Relaxed structures from a DFT study of Be on Mo's site in Mo (Im-3m)

They can include metastable forms and reference structures, such as a clean host or a free molecule. Learned potentials proposed many of the starting structures, and made any amorphous part.

A periodic cell (BeMo215), relaxed in r2SCAN:
216
Lattice="-9.4532 9.4532 9.4532 9.4532 -9.4532 9.4532 9.4532 9.4532 -9.4532" pbc="T T T"
Mo 7.877 7.877 -7.877
Mo 6.306 6.306 -6.306
Mo 9.453 6.303 -6.303
Mo 6.303 9.453 -6.303
Mo 4.727 4.727 -4.727
Mo 7.879 4.731 -4.731
Mo 11.027 4.731 -4.731
Mo 4.731 7.879 -4.731
Mo 7.88 7.88 -4.728
Mo 4.731 11.027 -4.731
Mo 9.453 3.151 -3.151
Mo 6.303 6.303 -3.156
Mo 9.453 6.303 -3.153
Mo 3.151 9.453 -3.151
Mo 6.303 9.453 -3.153
Mo 3.147 3.147 -3.147
Mo 6.297 3.15 -3.15
Mo 12.609 3.15 -3.15
Mo 3.15 6.297 -3.15
Mo 3.15 12.609 -3.15
Mo 1.576 1.576 -1.576
Mo 4.725 1.573 -1.573
Mo 7.876 1.575 -1.575
Mo 11.03 1.575 -1.575
Mo 14.181 1.573 -1.573
Mo 1.573 4.725 -1.573
Mo 4.722 4.722 -1.574
Mo 7.877 4.727 -1.577
Mo 11.03 4.727 -1.577
Mo 1.575 7.876 -1.575
Mo 4.727 7.877 -1.577
Mo 7.878 7.878 -1.577
Mo 1.575 11.03 -1.575
Mo 4.727 11.03 -1.577
Mo 1.573 14.181 -1.573
Be 0 0 0
Mo 3.091 0 0
Mo 6.285 0 0
Mo 9.453 0 0
Mo 12.622 0 0
Mo 15.815 0 0
Mo 0 3.091 0
Mo 6.301 3.15 0
Mo 12.606 3.15 0
Mo 3.15 3.15 0
Mo 9.453 3.151 0
Mo 0 6.285 0
Mo 3.15 6.301 0
Mo 6.302 6.302 0
Mo 9.453 6.302 0
Mo 0 9.453 0
Mo 3.151 9.453 0
Mo 6.302 9.453 0
Mo 0 12.622 0
Mo 3.15 12.606 0
Mo 0 15.815 0
Mo 1.576 -1.576 1.576
Mo 4.725 -1.573 1.573
Mo 7.876 -1.575 1.575
Mo 11.03 -1.575 1.575
Mo 14.181 -1.573 1.573
Mo -1.576 1.576 1.576
Mo 1.576 1.576 1.576
Mo 4.725 1.573 1.573
Mo 7.876 1.575 1.575
Mo 11.03 1.575 1.575
Mo 14.181 1.573 1.573
Mo -1.573 4.725 1.573
Mo 1.573 4.725 1.573
Mo 4.722 4.722 1.574
Mo 7.877 4.727 1.577
Mo 11.03 4.727 1.577
Mo -1.575 7.876 1.575
Mo 1.575 7.876 1.575
Mo 4.727 7.877 1.577
Mo 7.878 7.878 1.577
Mo -1.575 11.03 1.575
Mo 1.575 11.03 1.575
Mo 4.727 11.03 1.577
Mo -1.573 14.181 1.573
Mo 1.573 14.181 1.573
Mo 3.147 -3.147 3.147
Mo 6.297 -3.15 3.15
Mo 12.609 -3.15 3.15
Mo 0 0 3.091
Mo 6.301 0 3.15
Mo 12.606 0 3.15
Mo -3.147 3.147 3.147
Mo 3.147 3.147 3.147
Mo 6.297 3.15 3.15
Mo 12.609 3.15 3.15
Mo -3.15 6.297 3.15
Mo 0 6.301 3.15
Mo 3.15 6.297 3.15
Mo -3.15 12.609 3.15
Mo 0 12.606 3.15
Mo 3.15 12.609 3.15
Mo 9.453 -3.151 3.151
Mo 3.15 0 3.15
Mo 9.453 0 3.151
Mo 0 3.15 3.15
Mo 9.453 3.151 3.151
Mo 6.303 6.303 3.156
Mo 9.453 6.303 3.153
Mo -3.151 9.453 3.151
Mo 0 9.453 3.151
Mo 3.151 9.453 3.151
Mo 6.303 9.453 3.153
Mo 4.727 -4.727 4.727
Mo 7.879 -4.731 4.731
Mo 11.027 -4.731 4.731
Mo 1.573 -1.573 4.725
Mo 4.722 -1.574 4.722
Mo 7.877 -1.577 4.727
Mo 11.03 -1.577 4.727
Mo -1.573 1.573 4.725
Mo 1.573 1.573 4.725
Mo 4.722 1.574 4.722
Mo 7.877 1.577 4.727
Mo 11.03 1.577 4.727
Mo -4.727 4.727 4.727
Mo -1.574 4.722 4.722
Mo 1.574 4.722 4.722
Mo 4.727 4.727 4.727
Mo 7.879 4.731 4.731
Mo 11.027 4.731 4.731
Mo -4.731 7.879 4.731
Mo -1.577 7.877 4.727
Mo 1.577 7.877 4.727
Mo 4.731 7.879 4.731
Mo 7.88 7.88 4.728
Mo -4.731 11.027 4.731
Mo -1.577 11.03 4.727
Mo 1.577 11.03 4.727
Mo 4.731 11.027 4.731
Mo 6.306 -6.306 6.306
Mo 9.453 -6.303 6.303
Mo 6.303 -3.156 6.303
Mo 9.453 -3.153 6.303
Mo 3.15 -3.15 6.297
Mo 0 0 6.285
Mo 3.15 0 6.301
Mo 6.302 0 6.302
Mo 9.453 0 6.302
Mo -3.15 3.15 6.297
Mo 0 3.15 6.301
Mo 3.15 3.15 6.297
Mo 6.303 3.156 6.303
Mo 9.453 3.153 6.303
Mo -6.306 6.306 6.306
Mo -3.156 6.303 6.303
Mo 0 6.302 6.302
Mo 3.156 6.303 6.303
Mo 6.306 6.306 6.306
Mo 9.453 6.303 6.303
Mo -6.303 9.453 6.303
Mo -3.153 9.453 6.303
Mo 0 9.453 6.302
Mo 3.153 9.453 6.303
Mo 6.303 9.453 6.303
Mo 7.877 -7.877 7.877
Mo 4.731 -4.731 7.879
Mo 7.88 -4.728 7.88
Mo 1.575 -1.575 7.876
Mo 4.727 -1.577 7.877
Mo 7.878 -1.577 7.878
Mo -1.575 1.575 7.876
Mo 1.575 1.575 7.876
Mo 4.727 1.577 7.877
Mo 7.878 1.577 7.878
Mo -4.731 4.731 7.879
Mo -1.577 4.727 7.877
Mo 1.577 4.727 7.877
Mo 4.731 4.731 7.879
Mo 7.88 4.728 7.88
Mo -7.877 7.877 7.877
Mo -4.728 7.88 7.88
Mo -1.577 7.878 7.878
Mo 1.577 7.878 7.878
Mo 4.728 7.88 7.88
Mo 7.877 7.877 7.877
Mo 6.303 -6.303 9.453
Mo 3.151 -3.151 9.453
Mo 6.303 -3.153 9.453
Mo 0 0 9.453
Mo 3.151 0 9.453
Mo 6.302 0 9.453
Mo -3.151 3.151 9.453
Mo 0 3.151 9.453
Mo 3.151 3.151 9.453
Mo 6.303 3.153 9.453
Mo -6.303 6.303 9.453
Mo -3.153 6.303 9.453
Mo 0 6.302 9.453
Mo 3.153 6.303 9.453
Mo 6.303 6.303 9.453
Mo 4.731 -4.731 11.027
Mo 1.575 -1.575 11.03
Mo 4.727 -1.577 11.03
Mo -1.575 1.575 11.03
Mo 1.575 1.575 11.03
Mo 4.727 1.577 11.03
Mo -4.731 4.731 11.027
Mo -1.577 4.727 11.03
Mo 1.577 4.727 11.03
Mo 4.731 4.731 11.027
Mo 3.15 -3.15 12.609
Mo 0 0 12.622
Mo 3.15 0 12.606
Mo -3.15 3.15 12.609
Mo 0 3.15 12.606
Mo 3.15 3.15 12.609
Mo 1.573 -1.573 14.181
Mo -1.573 1.573 14.181
Mo 1.573 1.573 14.181
Mo 0 0 15.815
